Relaxed structures: P42/mnm TaO2(100) on Pnma SnSe(100)

8 cells of TaO2(100) on 6 of SnSe(100), with [010] along [012]; the film is strained by +2.0% and −1.3% in the plane and −0.7% along its normal. The learned potential PET-MAD placed the film on the substrate, for up to three pairs of terminations. DFT then relaxed up to 6 Å on each side of the interface, with the rest of the substrate held and the rest of the film rigid, and the same atoms of each slab alone.

The interface (80 O, 48 Se, 48 Sn and 40 Ta atoms), relaxed in r2SCAN+rVV10:
216
Lattice="4.1122 9.2161 0 -12.3366 0 0 0 0 50.4" pbc="T T F"
Sn -9.268 4.126 7.579
Sn -5.156 4.126 7.579
Sn -1.044 4.126 7.579
Sn -5.156 8.734 7.579
Sn -1.044 8.734 7.579
Sn 3.068 8.734 7.579
Se -7.212 2.27 7.884
Se -3.1 2.27 7.884
Se 1.012 2.27 7.884
Se -7.212 6.878 7.884
Se -3.1 6.878 7.884
Se 1.012 6.878 7.884
Se -9.27 4.575 10.281
Se -5.158 4.575 10.281
Se -1.045 4.575 10.281
Se -5.158 9.184 10.281
Se -1.045 9.184 10.281
Se 3.067 9.184 10.281
Sn -11.327 1.81 10.583
Sn -7.215 1.81 10.583
Sn -3.103 1.81 10.583
Sn -7.215 6.418 10.583
Sn -3.103 6.418 10.583
Sn 1.01 6.418 10.583
Sn -9.252 2.869 13.343
Sn -5.14 2.869 13.343
Sn -1.028 2.869 13.343
Sn -5.14 7.477 13.343
Sn -1.028 7.477 13.343
Sn 3.084 7.477 13.343
Se -11.309 0.089 13.678
Se -7.196 0.089 13.678
Se -3.084 0.089 13.678
Se -7.196 4.697 13.678
Se -3.084 4.697 13.678
Se 1.028 4.697 13.678
Se -9.252 2.393 16.068
Se -5.14 2.393 16.068
Se -1.028 2.393 16.068
Se -5.14 7.001 16.068
Se -1.028 7.001 16.068
Se 3.084 7.001 16.068
Sn -11.309 0.565 16.403
Sn -7.196 0.565 16.403
Sn -3.084 0.565 16.403
Sn -7.196 5.173 16.403
Sn -3.084 5.173 16.403
Sn 1.028 5.173 16.403
Sn -9.252 4.043 19.086
Sn -5.14 4.043 19.086
Sn -1.028 4.043 19.086
Sn -5.14 8.651 19.086
Sn -1.028 8.651 19.086
Sn 3.084 8.651 19.086
Se -11.309 2.216 19.421
Se -7.196 2.216 19.421
Se -3.084 2.216 19.421
Se -7.196 6.824 19.421
Se -3.084 6.824 19.421
Se 1.028 6.824 19.421
Se -9.252 4.519 21.811
Se -5.14 4.519 21.811
Se -1.028 4.519 21.811
Se -5.14 9.128 21.811
Se -1.028 9.128 21.811
Se 3.084 9.128 21.811
Sn -11.309 1.739 22.146
Sn -7.196 1.739 22.146
Sn -3.084 1.739 22.146
Sn -7.196 6.347 22.146
Sn -3.084 6.347 22.146
Sn 1.028 6.347 22.146
Sn -5.158 3.055 24.442
Sn 3.07 7.519 24.83
Sn -0.983 2.753 24.939
Sn -1.047 7.442 24.89
Sn -5.066 7.545 24.889
Sn -9.186 2.754 24.991
Se -7.124 0.104 25.136
Se -3.066 4.681 25.108
Se -11.302 0.117 25.16
Se -7.193 4.723 25.228
Se -3.166 0.114 25.322
Se 1.075 4.571 25.291
Se 3.04 7.044 27.55
Se -1.072 2.306 27.635
Se -1.019 6.87 27.61
Se -9.177 2.3 27.686
Se -5.063 7.093 27.663
Sn -3.067 5.037 27.811
Sn -11.241 0.517 27.933
Sn -7.153 5.26 27.936
Sn -2.852 0.176 28.023
Sn 1.054 5.101 27.991
Sn -7.32 0.287 28.149
Se -5.285 2.3 29.026
O -7.92 0.139 30.405
O -10.402 1.303 30.418
O 1.368 6.952 30.448
O -3.02 3.949 30.719
O -5.637 5.125 30.676
O -8.229 6.117 30.742
O -1.116 8.422 30.666
O -0.522 2.812 30.814
Ta -4.822 3.45 31.087
Ta 0.633 1.533 31.781
Ta 0.06 7.362 31.847
Ta -2.676 8.534 31.768
Ta -9.242 0.54 31.917
Ta -2.016 2.9 31.948
Ta -7.092 5.198 31.92
Ta 2.436 6.162 31.891
O -3.862 2.208 32.399
O -6.36 3.358 32.404
O -1.264 1.114 32.536
O -8.843 4.514 32.606
O 0.591 5.6 32.581
O -1.807 6.879 32.584
O -6.929 9.038 32.592
O -4.423 7.994 32.662
O -6.148 0.589 32.994
O -8.607 1.846 33.08
O 1.134 2.846 33.068
O -4.052 5.193 33.137
O 3.103 7.47 33.074
O 0.6 8.71 33.068
O -6.623 6.406 33.242
O -1.469 4.051 33.278
Ta -4.435 1.109 34.156
Ta -6.798 2.202 34.177
Ta -9.553 3.419 34.204
Ta 0.398 4.467 34.244
Ta -2.413 5.697 34.201
Ta -4.768 6.728 34.219
Ta 2.372 9.114 34.187
Ta -7.552 8.039 34.252
O -2.608 1.574 35.115
O -7.695 3.851 35.135
O -0.041 0.475 35.187
O -5.106 2.767 35.162
O 2.078 5.033 35.236
O -0.499 6.116 35.157
O -3.09 7.337 35.191
O -5.742 8.453 35.175
O -0.814 9.009 35.549
O -7.466 0.943 35.552
O -10.006 2.1 35.59
O -0.306 3.26 35.614
O -8.003 6.7 35.596
O 1.763 7.886 35.586
O -2.81 4.446 35.656
O -5.457 5.606 35.653
Ta -9.224 0.51 36.64
Ta 0.542 1.662 36.64
Ta -2.028 2.814 36.64
Ta -4.598 3.966 36.64
Ta -7.168 5.118 36.64
Ta 2.598 6.27 36.64
Ta 0.028 7.422 36.64
Ta -2.542 8.574 36.64
O -10.957 0.087 37.723
O -1.19 1.239 37.723
O -3.76 2.391 37.723
O -6.331 3.543 37.723
O -8.901 4.695 37.723
O 0.866 5.847 37.723
O -1.704 6.999 37.723
O -4.274 8.151 37.723
O -6.094 0.62 38.099
O -8.664 1.772 38.099
O 1.102 2.924 38.099
O -1.468 4.076 38.099
O -4.038 5.228 38.099
O -6.608 6.38 38.099
O 3.158 7.532 38.099
O 0.588 8.684 38.099
Ta -4.334 1.104 39.084
Ta -6.904 2.256 39.084
Ta -9.475 3.408 39.084
Ta 0.292 4.56 39.084
Ta -2.278 5.712 39.084
Ta -4.848 6.864 39.084
Ta -7.418 8.016 39.084
Ta 2.348 9.168 39.084
O -0.018 0.403 40.181
O -2.588 1.555 40.181
O -5.159 2.707 40.181
O -7.729 3.859 40.181
O 2.038 5.011 40.181
O -0.532 6.163 40.181
O -3.103 7.315 40.181
O -5.673 8.467 40.181
O -7.419 1.113 40.706
O -9.989 2.265 40.706
O -0.223 3.417 40.706
O -2.793 4.569 40.706
O -5.363 5.721 40.706
O -7.933 6.873 40.706
O 1.833 8.025 40.706
O -0.737 9.177 40.706
Ta -9.221 0.537 41.46
Ta 0.546 1.689 41.46
Ta -2.024 2.841 41.46
Ta -4.594 3.993 41.46
Ta -7.165 5.145 41.46
Ta 2.602 6.297 41.46
Ta 0.032 7.449 41.46
Ta -2.538 8.601 41.46
O -10.654 0.781 42.742
O -0.887 1.933 42.742
O -3.458 3.085 42.742
O -6.028 4.237 42.742
O -8.598 5.389 42.742
O 1.169 6.541 42.742
O -1.401 7.693 42.742
O -3.971 8.845 42.742

The strained slab of P42/mnm TaO2(100) alone (80 O and 40 Ta atoms), relaxed in r2SCAN+rVV10:
120
Lattice="4.1122 9.2161 0 -12.3366 0 0 0 0 25.6" pbc="T T F"
O -0.568 2.301 6.62
O -1.325 8.048 6.63
O -10.346 1.537 6.738
O -7.693 0.469 6.888
O -2.964 3.946 6.917
O 1.502 7.433 6.916
O -5.82 4.796 6.967
O -8.265 5.884 6.957
Ta -9.285 0.516 7.886
Ta -1.868 2.646 7.945
Ta -4.482 4.016 8.002
Ta 2.604 6.379 7.997
Ta -0.166 7.381 8.004
Ta -2.512 8.532 8.094
Ta 0.543 1.682 8.153
Ta -7.309 4.752 8.332
O -3.752 2.227 8.712
O 0.801 5.712 8.732
O -4.414 7.967 8.7
O -6.912 9.059 8.745
O -1.231 0.948 8.817
O -6.128 3.22 8.839
O -1.922 6.776 8.844
O -9.232 4.639 8.863
O -8.717 1.705 9.24
O -1.441 4.001 9.266
O 3.195 7.537 9.346
O 0.55 8.631 9.278
O -6.072 0.618 9.367
O 1.133 2.966 9.378
O -4.044 5.233 9.354
O -6.692 6.147 9.384
Ta -4.264 1.048 10.377
Ta -7.017 2.271 10.378
Ta -9.348 3.338 10.396
Ta 0.211 4.583 10.392
Ta -2.2 5.591 10.421
Ta -4.928 6.87 10.383
Ta -7.336 7.936 10.399
Ta 2.24 9.146 10.423
O -0.014 0.354 11.37
O -2.563 1.592 11.384
O -5.162 2.656 11.373
O 2.023 4.969 11.392
O -0.516 6.191 11.407
O -3.123 7.276 11.366
O -5.648 8.482 11.406
O -7.717 3.819 11.544
O -7.479 0.924 11.789
O -10.049 2.086 11.799
O -0.248 3.261 11.793
O -2.892 4.41 11.81
O -5.428 5.55 11.788
O -7.995 6.683 11.784
O 1.801 7.826 11.788
O -0.778 9.031 11.791
Ta -9.213 0.503 12.841
Ta 0.553 1.655 12.841
Ta -2.017 2.808 12.841
Ta -4.587 3.96 12.841
Ta -7.157 5.112 12.841
Ta 2.609 6.264 12.841
Ta 0.039 7.416 12.841
Ta -2.531 8.568 12.841
O -10.946 0.08 13.924
O -1.18 1.232 13.924
O -3.75 2.384 13.924
O -6.32 3.536 13.924
O -8.89 4.688 13.924
O 0.876 5.84 13.924
O -1.694 6.992 13.924
O -4.264 8.145 13.924
O -6.083 0.613 14.3
O -8.653 1.765 14.3
O 1.113 2.917 14.3
O -1.457 4.069 14.3
O -4.027 5.221 14.3
O -6.597 6.373 14.3
O 3.169 7.526 14.3
O 0.599 8.678 14.3
Ta -4.324 1.098 15.286
Ta -6.894 2.25 15.286
Ta -9.464 3.402 15.286
Ta 0.303 4.554 15.286
Ta -2.267 5.706 15.286
Ta -4.838 6.858 15.286
Ta -7.408 8.01 15.286
Ta 2.359 9.162 15.286
O -0.007 0.396 16.382
O -2.578 1.548 16.382
O -5.148 2.7 16.382
O -7.718 3.852 16.382
O 2.049 5.004 16.382
O -0.522 6.156 16.382
O -3.092 7.308 16.382
O -5.662 8.46 16.382
O -7.408 1.107 16.908
O -9.979 2.259 16.908
O -0.212 3.411 16.908
O -2.782 4.563 16.908
O -5.352 5.715 16.908
O -7.922 6.867 16.908
O 1.844 8.019 16.908
O -0.726 9.171 16.908
Ta -9.21 0.531 17.662
Ta 0.557 1.683 17.662
Ta -2.014 2.835 17.662
Ta -4.584 3.987 17.662
Ta -7.154 5.139 17.662
Ta 2.613 6.291 17.662
Ta 0.043 7.443 17.662
Ta -2.527 8.595 17.662
O -10.643 0.774 18.943
O -0.877 1.927 18.943
O -3.447 3.079 18.943
O -6.017 4.231 18.943
O -8.587 5.383 18.943
O 1.179 6.535 18.943
O -1.391 7.687 18.943
O -3.961 8.839 18.943
